Relaxed structures from a DFT study of S substituting for Ni at the Σ7 (321)[-111] symmetric tilt grain boundary in CsCl-type NiAl

They can include metastable forms and reference structures, such as a clean host or a free molecule. Learned potentials proposed many of the starting structures, and made any amorphous part.

A periodic cell (Al102Ni101S), relaxed in r2SCAN with the first 30 atoms held:
204
Lattice="8.267 -6.1864 0 6.6136 6.1864 0 0 0 26.4882" pbc="T T T"
Ni 4.889 -1.065 0.619
Ni 9.85 -1.065 0.619
Al 2.415 -1.02 0.623
Al 7.375 -1.02 0.623
Al 12.336 -1.02 0.623
Ni 6.543 5.121 0.619
Al 7.396 -4.945 1.087
Al 4.09 1.241 1.087
Al 9.05 1.241 1.087
Ni 1.607 1.285 1.193
Ni 6.567 1.285 1.193
Ni 11.527 1.285 1.193
Al 2.444 1.019 24.663
Al 7.404 1.019 24.663
Al 12.364 1.019 24.663
Ni 3.351 -1.249 24.97
Al 5.839 -1.201 24.968
Ni 8.311 -1.249 24.97
Al 10.8 -1.201 24.968
Ni 13.272 -1.249 24.97
Al 7.493 4.985 24.968
Ni 8.145 -5.233 25.117
Ni 4.839 0.953 25.117
Ni 9.799 0.953 25.117
Ni 6.596 -3.211 26.038
Al 9.125 -3.242 26.006
Al 5.818 2.944 26.006
Al 10.779 2.944 26.006
Ni 3.29 2.975 26.038
Ni 8.25 2.975 26.038
Ni 6.427 -2.781 2.059
Ni 11.39 -2.783 2.065
Al 3.991 -2.743 2.128
Al 8.953 -2.745 2.129
Al 5.648 3.442 2.132
Ni 8.083 3.404 2.061
Al 0.768 -0.503 2.793
Ni 3.263 -0.469 2.77
Al 5.727 -0.5 2.788
Ni 8.223 -0.467 2.765
Al 10.688 -0.503 2.787
Ni 13.185 -0.47 2.769
Ni 8.14 -4.513 3.514
Al 2.367 1.67 3.545
Ni 4.838 1.673 3.519
Al 7.328 1.676 3.545
Ni 9.799 1.673 3.514
Al 12.289 1.674 3.54
Ni 4.873 -2.29 4.339
Al 7.341 -2.283 4.299
Ni 9.835 -2.293 4.345
Al 12.302 -2.287 4.306
Al 8.994 3.899 4.305
Ni 6.528 3.892 4.354
Ni 11.493 -0.075 5.048
Ni 1.576 -0.086 5.068
Al 4.052 -0.079 5.08
Ni 6.532 -0.073 5.056
Al 9.009 -0.081 5.066
Al 13.972 -0.083 5.078
Ni 6.526 -4.058 5.825
Al 9.001 -4.073 5.828
Ni 3.216 2.122 5.835
Ni 8.182 2.124 5.836
Al 10.655 2.119 5.834
Al 5.697 2.117 5.853
Ni 3.243 -1.865 6.593
Ni 8.209 -1.863 6.587
Al 5.717 -1.842 6.594
Al 10.678 -1.847 6.607
Ni 4.885 4.323 6.595
Al 7.37 4.329 6.62
Al 2.377 0.353 7.337
Al 7.333 0.362 7.327
Ni 9.795 0.351 7.345
Al 12.298 0.368 7.319
Ni 8.163 -5.831 7.374
Ni 4.844 0.343 7.387
Ni 4.883 -3.562 8.144
Al 7.357 -3.623 8.105
Ni 9.821 -3.609 8.133
Al 4.049 2.555 8.112
Al 9.009 2.571 8.124
Ni 6.543 2.581 8.207
Ni 6.608 -1.432 8.842
Al 9.054 -1.391 8.923
Ni 11.577 -1.408 8.871
Al 5.751 4.789 8.887
Ni 8.268 4.764 8.894
Al 4.085 -1.396 8.952
Al 10.635 0.793 9.541
Al 8.974 -5.469 9.64
Al 5.655 0.724 9.634
Ni 3.138 0.78 9.593
Ni 8.092 0.788 9.588
Ni 13.065 0.825 9.577
Ni 8.189 -3.167 10.378
Al 10.688 -3.099 10.378
Ni 4.886 3.017 10.379
Ni 9.861 3.015 10.413
Al 5.706 -3.053 10.462
Al 7.364 3.181 10.503
Al 7.335 -1.013 11.239
Al 12.584 -1.002 11.223
Al 2.505 -0.987 11.407
Al 7.392 -4.96 11.739
Al 4.075 1.246 11.743
Al 8.995 1.215 11.702
Ni 11.524 1.24 11.732
Ni 1.607 1.333 11.739
Ni 6.579 1.254 11.746
Ni 5.03 -0.915 11.98
Ni 6.764 5.293 12.039
S 10.442 -0.69 12.367
Al 4.091 -2.938 12.769
Ni 6.647 -2.9 12.767
Al 9.01 -2.886 12.764
Ni 11.541 -2.882 12.758
Ni 8.27 3.227 12.808
Al 5.722 3.267 12.777
Ni 8.354 -5.129 13.893
Al 2.558 1.038 13.868
Ni 5.054 1.039 13.883
Al 7.513 1.006 13.896
Ni 10.015 1.03 13.891
Al 12.527 1.084 13.918
Al 5.838 -1.252 14.376
Al 7.508 4.936 14.4
Ni 3.368 -1.279 14.452
Ni 13.313 -1.268 14.532
Ni 8.296 -1.298 14.638
Al 10.837 -1.285 14.633
Ni 3.525 2.769 15.326
Ni 8.478 2.768 15.34
Ni 6.805 -3.394 15.376
Al 9.247 -3.441 15.401
Al 5.955 2.735 15.4
Al 10.898 2.755 15.409
Ni 1.736 0.487 16.034
Al 4.216 0.502 16.06
Ni 6.68 0.461 16.06
Al 9.179 0.513 16.106
Ni 11.67 0.511 16.063
Al 14.151 0.517 16.085
Al 2.601 -1.668 16.817
Ni 5.09 -1.667 16.809
Ni 6.746 4.517 16.8
Al 7.546 -1.675 16.899
Ni 10.028 -1.688 16.884
Al 12.531 -1.674 16.856
Al 5.897 -3.884 17.613
Ni 8.371 -3.885 17.645
Al 2.599 2.283 17.592
Ni 5.063 2.287 17.625
Al 7.552 2.293 17.589
Ni 10.017 2.309 17.635
Ni 3.406 0.081 18.335
Ni 13.331 0.096 18.349
Al 0.93 0.086 18.355
Al 5.882 0.085 18.37
Ni 8.36 0.094 18.37
Al 10.848 0.094 18.372
Al 4.229 -2.108 19.136
Ni 11.663 -2.125 19.129
Al 5.886 4.075 19.128
Ni 8.361 4.069 19.117
Ni 6.7 -2.123 19.164
Al 9.187 -2.112 19.165
Al 7.518 -4.333 19.913
Ni 9.988 -4.321 19.882
Al 4.211 1.851 19.898
Ni 6.684 1.871 19.876
Al 9.171 1.862 19.908
Ni 11.64 1.876 19.888
Al 2.6 -0.353 20.607
Al 12.521 -0.352 20.611
Al 7.558 -0.346 20.624
Ni 5.092 -0.342 20.666
Ni 10.055 -0.331 20.67
Ni 6.75 5.846 20.656
Al 5.871 -2.559 21.426
Al 10.835 -2.558 21.412
Ni 5.048 3.589 21.446
Al 7.528 3.629 21.405
Ni 8.353 -2.597 21.468
Ni 10.008 3.592 21.461
Ni 6.616 -4.762 22.181
Al 9.137 -4.794 22.233
Ni 3.31 1.426 22.17
Al 5.831 1.398 22.228
Ni 8.271 1.432 22.177
Al 10.79 1.397 22.236
Ni 1.842 -0.781 22.851
Ni 6.802 -0.775 22.859
Ni 11.762 -0.779 22.853
Al 4.263 -0.722 22.889
Al 9.224 -0.723 22.89
Al 5.916 5.456 22.883
Al 7.481 -3.129 23.743
Ni 4.994 -3.029 23.674
Ni 9.956 -3.029 23.667
Al 4.175 3.06 23.736
Al 9.133 3.061 23.74
Ni 6.65 3.159 23.665

A periodic cell (Al102Ni101S), relaxed in r2SCAN with the first 30 atoms held:
204
Lattice="8.267 -6.1864 0 6.6136 6.1864 0 0 0 26.4882" pbc="T T T"
Ni 4.889 -1.065 0.619
Ni 9.85 -1.065 0.619
Al 2.415 -1.02 0.623
Al 7.375 -1.02 0.623
Al 12.336 -1.02 0.623
Ni 6.543 5.121 0.619
Al 7.396 -4.945 1.087
Al 4.09 1.241 1.087
Al 9.05 1.241 1.087
Ni 1.607 1.285 1.193
Ni 6.567 1.285 1.193
Ni 11.527 1.285 1.193
Al 2.444 1.019 24.663
Al 7.404 1.019 24.663
Al 12.364 1.019 24.663
Ni 3.351 -1.249 24.97
Al 5.839 -1.201 24.968
Ni 8.311 -1.249 24.97
Al 10.8 -1.201 24.968
Ni 13.272 -1.249 24.97
Al 7.493 4.985 24.968
Ni 8.145 -5.233 25.117
Ni 4.839 0.953 25.117
Ni 9.799 0.953 25.117
Ni 6.596 -3.211 26.038
Al 9.125 -3.242 26.006
Al 5.818 2.944 26.006
Al 10.779 2.944 26.006
Ni 3.29 2.975 26.038
Ni 8.25 2.975 26.038
Ni 6.425 -2.784 2.06
Ni 11.387 -2.784 2.062
Al 3.991 -2.747 2.132
Al 8.951 -2.747 2.125
Al 5.648 3.44 2.135
Ni 8.083 3.402 2.071
Al 0.766 -0.509 2.793
Ni 3.262 -0.478 2.774
Al 5.727 -0.505 2.791
Ni 8.223 -0.472 2.77
Al 10.686 -0.504 2.789
Ni 13.183 -0.47 2.765
Ni 8.142 -4.518 3.513
Al 2.366 1.666 3.545
Ni 4.832 1.667 3.518
Ni 9.797 1.671 3.523
Al 12.287 1.669 3.543
Al 7.328 1.667 3.554
Ni 4.881 -2.303 4.346
Al 7.34 -2.293 4.3
Ni 9.83 -2.298 4.336
Al 12.299 -2.293 4.303
Al 8.995 3.892 4.317
Ni 6.528 3.884 4.362
Ni 1.572 -0.091 5.066
Al 4.048 -0.093 5.082
Ni 6.531 -0.097 5.065
Al 9.008 -0.084 5.08
Ni 11.49 -0.079 5.056
Al 13.967 -0.089 5.069
Ni 6.521 -4.064 5.833
Al 9 -4.078 5.83
Ni 3.212 2.111 5.838
Al 5.69 2.098 5.837
Ni 8.181 2.122 5.858
Al 10.655 2.114 5.855
Ni 3.24 -1.87 6.603
Al 5.711 -1.865 6.625
Ni 8.197 -1.883 6.584
Al 10.669 -1.855 6.585
Ni 4.898 4.311 6.587
Al 7.375 4.332 6.641
Ni 8.137 -5.832 7.345
Al 2.364 0.337 7.341
Al 7.332 0.337 7.332
Al 12.291 0.356 7.327
Ni 4.837 0.322 7.385
Ni 9.798 0.345 7.383
Al 7.348 -3.632 8.126
Ni 9.834 -3.59 8.146
Al 4.05 2.542 8.112
Ni 6.521 2.555 8.139
Al 9.009 2.564 8.141
Ni 4.883 -3.593 8.196
Ni 11.547 -1.452 8.815
Ni 6.61 -1.438 8.899
Al 9.045 -1.403 8.921
Al 5.738 4.768 8.899
Al 4.074 -1.401 8.964
Ni 8.246 4.762 8.989
Al 8.962 -5.418 9.565
Al 5.664 0.712 9.619
Al 10.62 0.718 9.617
Ni 3.132 0.801 9.576
Ni 8.093 0.754 9.586
Ni 13.049 0.755 9.594
Ni 8.226 -3.14 10.389
Ni 4.907 3.01 10.386
Al 7.411 3.014 10.421
Ni 9.887 3.001 10.409
Al 10.677 -3.071 10.45
Al 5.735 -3.034 10.496
Al 12.293 -1.028 11.198
Ni 6.619 5.184 11.221
Al 2.51 -1.043 11.442
Al 7.502 -1.031 11.427
Al 7.389 -4.945 11.698
Ni 1.586 1.227 11.691
Al 4.073 1.164 11.709
Ni 6.583 1.205 11.723
Al 9.057 1.184 11.74
Ni 11.536 1.258 11.719
Ni 5.106 -0.947 11.994
Ni 10.074 -0.943 12.081
Ni 11.563 -3.026 12.745
Al 5.742 3.18 12.678
Al 4.08 -2.961 12.761
Ni 6.63 -2.976 12.816
Al 9.072 -2.952 12.764
Ni 8.234 3.216 12.797
S 13.944 -0.702 13.294
Ni 8.38 -4.997 13.919
Al 2.549 1.043 13.862
Al 7.512 1.008 13.873
Ni 10.022 1.019 13.902
Ni 5.029 1.131 13.873
Al 12.424 1.113 13.908
Ni 3.371 -1.264 14.37
Al 10.852 -1.29 14.411
Al 5.849 -1.231 14.373
Ni 8.331 -1.279 14.451
Al 7.595 4.927 14.545
Ni 8.433 2.768 15.323
Ni 6.791 -3.408 15.372
Al 9.245 -3.395 15.432
Ni 3.479 2.751 15.37
Al 5.926 2.759 15.418
Al 10.863 2.778 15.405
Ni 6.675 0.488 16.036
Al 7.528 -5.63 16.14
Ni 1.723 0.521 16.056
Al 4.213 0.498 16.05
Al 9.163 0.507 16.069
Ni 11.629 0.532 16.076
Al 2.62 -1.659 16.821
Ni 5.108 -1.661 16.793
Al 7.574 -1.651 16.823
Ni 10.092 -1.648 16.803
Al 12.549 -1.645 16.783
Ni 6.769 4.528 16.844
Al 5.888 -3.868 17.613
Al 2.587 2.307 17.607
Ni 5.046 2.31 17.631
Al 7.545 2.292 17.592
Ni 10.013 2.302 17.621
Ni 8.359 -3.851 17.663
Ni 3.406 0.097 18.33
Ni 8.359 0.095 18.346
Al 0.925 0.106 18.374
Al 5.882 0.095 18.351
Al 10.837 0.1 18.371
Ni 13.299 0.089 18.352
Al 4.236 -2.1 19.123
Ni 6.721 -2.106 19.137
Al 9.202 -2.089 19.135
Ni 11.678 -2.107 19.117
Al 5.886 4.085 19.135
Ni 8.361 4.071 19.103
Al 7.511 -4.326 19.91
Ni 9.981 -4.298 19.885
Al 4.205 1.862 19.9
Ni 6.671 1.876 19.878
Al 9.166 1.865 19.898
Ni 11.64 1.879 19.888
Al 2.597 -0.344 20.603
Al 7.558 -0.339 20.613
Al 12.518 -0.345 20.616
Ni 5.093 -0.334 20.655
Ni 10.051 -0.326 20.668
Ni 6.744 5.858 20.67
Al 5.873 -2.55 21.41
Al 10.837 -2.547 21.408
Al 7.529 3.638 21.402
Ni 10.005 3.6 21.441
Ni 8.356 -2.585 21.455
Ni 5.051 3.596 21.453
Ni 6.615 -4.753 22.175
Al 9.136 -4.785 22.232
Ni 3.308 1.435 22.166
Al 5.827 1.399 22.228
Ni 8.267 1.436 22.171
Al 10.789 1.405 22.231
Ni 1.842 -0.774 22.852
Ni 6.801 -0.774 22.853
Ni 11.76 -0.775 22.854
Al 4.261 -0.721 22.884
Al 9.223 -0.716 22.89
Al 5.916 5.466 22.889
Al 7.481 -3.125 23.739
Ni 4.998 -3.026 23.667
Ni 9.957 -3.024 23.665
Al 4.175 3.061 23.736
Al 9.135 3.064 23.735
Ni 6.652 3.16 23.663

A periodic cell (Al102Ni101S), relaxed in r2SCAN with the first 30 atoms held:
204
Lattice="8.267 -6.1864 0 6.6136 6.1864 0 0 0 26.4882" pbc="T T T"
Ni 4.889 -1.065 0.619
Ni 9.85 -1.065 0.619
Al 2.415 -1.02 0.623
Al 7.375 -1.02 0.623
Al 12.336 -1.02 0.623
Ni 6.543 5.121 0.619
Al 7.396 -4.945 1.087
Al 4.09 1.241 1.087
Al 9.05 1.241 1.087
Ni 1.607 1.285 1.193
Ni 6.567 1.285 1.193
Ni 11.527 1.285 1.193
Al 2.444 1.019 24.663
Al 7.404 1.019 24.663
Al 12.364 1.019 24.663
Ni 3.351 -1.249 24.97
Al 5.839 -1.201 24.968
Ni 8.311 -1.249 24.97
Al 10.8 -1.201 24.968
Ni 13.272 -1.249 24.97
Al 7.493 4.985 24.968
Ni 8.145 -5.233 25.117
Ni 4.839 0.953 25.117
Ni 9.799 0.953 25.117
Ni 6.596 -3.211 26.038
Al 9.125 -3.242 26.006
Al 5.818 2.944 26.006
Al 10.779 2.944 26.006
Ni 3.29 2.975 26.038
Ni 8.25 2.975 26.038
Ni 6.434 -2.777 2.072
Ni 11.393 -2.777 2.058
Al 4 -2.741 2.134
Al 8.957 -2.74 2.131
Al 5.649 3.446 2.124
Ni 8.084 3.408 2.061
Al 0.77 -0.493 2.787
Ni 3.266 -0.46 2.763
Al 5.732 -0.5 2.791
Ni 8.227 -0.469 2.774
Al 10.692 -0.496 2.791
Ni 13.188 -0.462 2.768
Ni 8.15 -4.503 3.521
Al 2.374 1.683 3.54
Ni 4.842 1.682 3.51
Al 7.334 1.678 3.544
Ni 9.799 1.678 3.517
Al 12.295 1.678 3.554
Al 7.352 -2.278 4.318
Ni 9.852 -2.287 4.344
Al 12.309 -2.275 4.299
Ni 6.532 3.907 4.333
Al 9.001 3.909 4.297
Ni 4.885 -2.288 4.359
Ni 1.579 -0.059 5.05
Al 4.055 -0.07 5.059
Ni 6.541 -0.071 5.062
Al 9.017 -0.076 5.083
Ni 11.497 -0.079 5.067
Al 13.977 -0.064 5.077
Ni 3.23 2.145 5.829
Al 5.708 2.136 5.826
Ni 8.188 2.136 5.836
Al 10.664 2.119 5.835
Ni 6.54 -4.045 5.856
Al 9.013 -4.047 5.852
Ni 3.258 -1.851 6.572
Al 5.736 -1.831 6.634
Ni 8.208 -1.844 6.615
Al 10.683 -1.839 6.625
Ni 4.904 4.331 6.584
Al 7.376 4.359 6.579
Al 2.386 0.387 7.319
Ni 4.844 0.389 7.321
Al 7.339 0.366 7.332
Al 12.308 0.362 7.331
Ni 8.163 -5.81 7.375
Ni 9.81 0.357 7.388
Ni 4.887 -3.608 8.139
Al 7.374 -3.595 8.142
Al 4.063 2.588 8.127
Ni 6.553 2.636 8.142
Al 9.037 2.582 8.111
Ni 9.861 -3.565 8.192
Ni 8.259 4.776 8.801
Al 4.099 -1.388 8.862
Ni 11.593 -1.408 8.897
Al 5.761 4.823 8.923
Ni 6.61 -1.39 8.982
Al 9.056 -1.369 8.968
Al 5.68 0.815 9.532
Ni 8.137 0.839 9.55
Al 8.991 -5.435 9.612
Al 10.647 0.742 9.63
Ni 3.156 0.784 9.586
Ni 13.069 0.791 9.582
Ni 8.258 -3.154 10.417
Al 5.787 -3.132 10.429
Ni 4.964 3.096 10.404
Ni 9.916 3.063 10.398
Al 7.423 3.174 10.436
Al 10.714 -3.005 10.483
Ni 4.99 -0.943 11.111
Al 2.412 -0.988 11.196
Al 12.446 -0.984 11.412
Al 7.491 -1.002 11.452
Ni 6.609 1.302 11.627
Al 7.417 -4.977 11.724
Al 9.052 1.227 11.709
Ni 1.647 1.273 11.723
Al 4.109 1.321 11.696
Ni 11.545 1.279 11.742
Ni 10.061 -0.909 11.952
Ni 6.746 5.251 11.96
Al 4.111 -2.893 12.729
Ni 6.627 -2.998 12.826
Al 9.066 -2.935 12.753
Ni 11.584 -2.925 12.796
Al 5.774 3.238 12.751
Ni 8.302 3.236 12.774
S 4.465 -0.412 13.191
Al 7.468 1.022 13.839
Ni 8.36 -5.149 13.876
Al 12.477 0.964 13.864
Al 2.553 1.07 13.877
Ni 9.984 1.064 13.863
Ni 8.302 -1.262 14.354
Al 10.777 -1.254 14.375
Al 7.442 4.913 14.372
Ni 13.249 -1.376 14.454
Ni 3.222 -1.439 14.635
Al 5.963 -1.351 14.619
Ni 6.796 -3.495 15.352
Al 9.208 -3.445 15.396
Ni 3.439 2.749 15.38
Al 5.869 2.683 15.392
Ni 8.39 2.733 15.353
Al 10.871 2.692 15.411
Ni 1.743 0.46 16.021
Al 9.17 0.478 16.045
Ni 11.636 0.455 16.029
Al 4.222 0.502 16.098
Ni 6.718 0.492 16.078
Al 14.132 0.453 16.053
Ni 5.056 -1.689 16.831
Al 7.563 -1.702 16.836
Ni 10.046 -1.691 16.799
Al 12.506 -1.691 16.827
Ni 6.716 4.475 16.797
Al 2.559 -1.713 16.9
Al 5.879 -3.924 17.595
Ni 8.347 -3.922 17.62
Al 2.563 2.271 17.603
Ni 5.031 2.283 17.637
Al 7.53 2.274 17.613
Ni 10 2.261 17.655
Al 0.909 0.059 18.349
Ni 8.364 0.06 18.323
Ni 13.313 0.062 18.334
Ni 3.382 0.072 18.366
Al 5.875 0.067 18.37
Al 10.839 0.059 18.351
Al 4.219 -2.132 19.144
Ni 6.688 -2.144 19.12
Al 9.181 -2.136 19.124
Ni 11.665 -2.143 19.133
Al 5.875 4.058 19.131
Ni 8.345 4.038 19.159
Al 7.505 -4.353 19.896
Ni 9.974 -4.34 19.878
Al 4.197 1.836 19.908
Al 9.154 1.828 19.913
Ni 11.627 1.845 19.884
Ni 6.661 1.858 19.887
Al 2.59 -0.367 20.62
Al 7.551 -0.37 20.603
Ni 10.042 -0.358 20.648
Al 12.511 -0.367 20.607
Ni 5.089 -0.351 20.67
Ni 6.739 5.829 20.659
Al 5.868 -2.574 21.406
Ni 8.346 -2.614 21.443
Al 10.823 -2.574 21.407
Al 7.516 3.611 21.421
Ni 5.035 3.578 21.454
Ni 10 3.571 21.456
Ni 6.609 -4.772 22.173
Al 9.13 -4.802 22.231
Ni 3.303 1.416 22.178
Al 5.822 1.384 22.238
Ni 8.261 1.41 22.183
Al 10.782 1.378 22.235
Ni 6.798 -0.793 22.848
Ni 11.758 -0.794 22.849
Ni 1.836 -0.79 22.855
Al 4.258 -0.738 22.886
Al 9.217 -0.746 22.878
Al 5.911 5.45 22.884
Al 7.479 -3.13 23.735
Ni 4.992 -3.034 23.665
Ni 9.954 -3.035 23.668
Al 4.17 3.055 23.739
Al 9.132 3.054 23.739
Ni 6.644 3.152 23.671

A periodic cell (Al102Ni101S), relaxed in r2SCAN with the first 30 atoms held:
204
Lattice="8.267 -6.1864 0 6.6136 6.1864 0 0 0 26.4882" pbc="T T T"
Ni 4.889 -1.065 0.619
Ni 9.85 -1.065 0.619
Al 2.415 -1.02 0.623
Al 7.375 -1.02 0.623
Al 12.336 -1.02 0.623
Ni 6.543 5.121 0.619
Al 7.396 -4.945 1.087
Al 4.09 1.241 1.087
Al 9.05 1.241 1.087
Ni 1.607 1.285 1.193
Ni 6.567 1.285 1.193
Ni 11.527 1.285 1.193
Al 2.444 1.019 24.663
Al 7.404 1.019 24.663
Al 12.364 1.019 24.663
Ni 3.351 -1.249 24.97
Al 5.839 -1.201 24.968
Ni 8.311 -1.249 24.97
Al 10.8 -1.201 24.968
Ni 13.272 -1.249 24.97
Al 7.493 4.985 24.968
Ni 8.145 -5.233 25.117
Ni 4.839 0.953 25.117
Ni 9.799 0.953 25.117
Ni 6.596 -3.211 26.038
Al 9.125 -3.242 26.006
Al 5.818 2.944 26.006
Al 10.779 2.944 26.006
Ni 3.29 2.975 26.038
Ni 8.25 2.975 26.038
Al 3.997 -2.752 2.129
Ni 6.429 -2.786 2.055
Al 8.958 -2.752 2.121
Ni 11.393 -2.786 2.061
Al 5.656 3.432 2.131
Ni 8.091 3.398 2.066
Al 0.776 -0.517 2.791
Ni 3.268 -0.486 2.772
Al 5.735 -0.512 2.789
Ni 8.231 -0.478 2.764
Al 10.695 -0.51 2.785
Ni 13.19 -0.481 2.768
Ni 8.153 -4.528 3.503
Al 2.381 1.654 3.536
Ni 4.848 1.656 3.519
Ni 9.81 1.661 3.516
Al 12.3 1.66 3.537
Al 7.342 1.659 3.551
Ni 4.897 -2.317 4.339
Al 7.355 -2.306 4.288
Ni 9.854 -2.313 4.325
Al 12.318 -2.307 4.3
Ni 6.549 3.872 4.348
Al 9.012 3.875 4.317
Ni 11.513 -0.099 5.049
Ni 1.599 -0.112 5.063
Al 4.07 -0.111 5.076
Ni 6.555 -0.113 5.061
Al 9.026 -0.097 5.063
Al 13.989 -0.104 5.064
Ni 6.549 -4.081 5.825
Al 9.022 -4.096 5.807
Ni 3.24 2.091 5.822
Al 5.715 2.086 5.833
Al 10.675 2.1 5.833
Ni 8.193 2.103 5.867
Ni 3.263 -1.887 6.613
Al 5.739 -1.876 6.617
Ni 8.215 -1.894 6.552
Al 10.697 -1.879 6.585
Ni 4.908 4.302 6.579
Al 7.396 4.312 6.623
Ni 8.178 -5.843 7.335
Al 2.406 0.313 7.347
Al 7.363 0.308 7.343
Ni 9.836 0.33 7.333
Al 12.322 0.328 7.323
Ni 4.867 0.312 7.364
Ni 9.862 -3.652 8.088
Ni 4.911 -3.615 8.143
Al 7.388 -3.644 8.118
Al 4.082 2.513 8.102
Ni 6.571 2.527 8.139
Al 9.044 2.526 8.147
Al 9.052 -1.459 8.834
Ni 6.601 -1.472 8.929
Ni 11.556 -1.482 8.866
Ni 8.271 4.726 8.943
Al 5.778 4.756 8.87
Al 4.118 -1.435 8.951
Al 9 -5.443 9.571
Ni 3.182 0.72 9.636
Al 5.698 0.716 9.602
Ni 8.139 0.666 9.63
Al 10.664 0.758 9.56
Ni 13.111 0.753 9.572
Ni 5.015 3.001 10.33
Al 5.796 -3.191 10.449
Ni 8.283 -3.155 10.428
Al 10.741 -3.213 10.372
Al 7.474 2.969 10.416
Ni 9.945 3.022 10.445
Ni 9.882 -1.025 11.039
Al 12.379 -1.032 11.162
Ni 6.641 5.132 11.21
Al 2.476 -1.045 11.4
Ni 5.005 -1.02 11.36
Al 7.427 -1.034 11.416
Ni 1.566 1.187 11.734
Ni 11.508 1.158 11.748
Al 7.393 -5.057 11.755
Al 9.075 1.144 11.762
Al 4.081 1.231 11.769
Ni 6.52 1.219 11.761
Al 4.164 -2.895 12.742
Al 9.117 -2.85 12.708
Al 5.85 3.33 12.681
Ni 6.666 -2.968 12.79
Ni 8.329 3.231 12.791
S 11.821 -2.442 13.392
Ni 8.363 -4.984 13.898
Al 2.548 1.009 13.87
Ni 5.058 1.006 13.902
Al 7.513 1.049 13.891
Al 12.467 1.086 13.911
Ni 9.981 1.203 13.928
Al 5.817 -1.245 14.329
Al 7.462 5.006 14.313
Ni 3.33 -1.275 14.472
Ni 8.275 -1.284 14.473
Ni 13.302 -1.246 14.601
Al 10.633 -0.991 14.597
Ni 8.427 2.844 15.334
Ni 6.757 -3.355 15.369
Al 9.208 -3.363 15.417
Al 5.937 2.747 15.388
Ni 3.474 2.757 15.405
Al 10.876 2.826 15.414
Ni 1.698 0.545 16.037
Ni 6.65 0.475 16.036
Al 4.187 0.521 16.065
Al 9.11 0.59 16.106
Ni 11.617 0.591 16.107
Al 14.115 0.571 16.073
Al 2.56 -1.62 16.829
Ni 5.064 -1.625 16.82
Ni 6.708 4.556 16.767
Al 7.529 -1.636 16.856
Ni 10.011 -1.623 16.876
Al 12.48 -1.617 16.883
Al 5.873 -3.835 17.621
Ni 8.338 -3.844 17.648
Al 2.554 2.327 17.622
Ni 5.018 2.336 17.626
Al 7.512 2.334 17.587
Ni 9.989 2.354 17.638
Ni 3.38 0.116 18.338
Al 0.9 0.115 18.352
Al 5.86 0.126 18.363
Ni 8.335 0.118 18.35
Al 10.819 0.134 18.391
Ni 13.309 0.144 18.358
Al 4.211 -2.073 19.139
Al 5.87 4.111 19.12
Ni 8.346 4.093 19.12
Ni 6.686 -2.085 19.154
Al 9.169 -2.078 19.161
Ni 11.65 -2.09 19.156
Al 7.502 -4.298 19.917
Ni 9.967 -4.296 19.89
Al 4.194 1.879 19.903
Ni 6.665 1.903 19.871
Al 9.151 1.886 19.906
Ni 11.624 1.912 19.898
Al 2.583 -0.329 20.608
Al 7.544 -0.318 20.619
Al 12.507 -0.32 20.617
Ni 5.078 -0.314 20.666
Ni 10.04 -0.311 20.677
Ni 6.731 5.873 20.658
Al 5.863 -2.53 21.425
Al 10.821 -2.537 21.421
Ni 5.035 3.616 21.445
Al 7.516 3.651 21.404
Ni 8.344 -2.574 21.47
Ni 10.001 3.613 21.463
Al 9.126 -4.778 22.236
Ni 6.606 -4.738 22.18
Ni 3.298 1.443 22.17
Al 5.821 1.418 22.223
Al 10.779 1.414 22.237
Ni 8.259 1.451 22.174
Ni 1.835 -0.768 22.853
Ni 6.795 -0.755 22.86
Ni 11.757 -0.76 22.858
Al 4.257 -0.702 22.893
Al 9.217 -0.703 22.896
Al 5.911 5.476 22.888
Al 7.476 -3.12 23.744
Ni 4.989 -3.022 23.671
Ni 9.951 -3.023 23.67
Al 4.17 3.067 23.736
Al 9.128 3.067 23.741
Ni 6.645 3.168 23.663
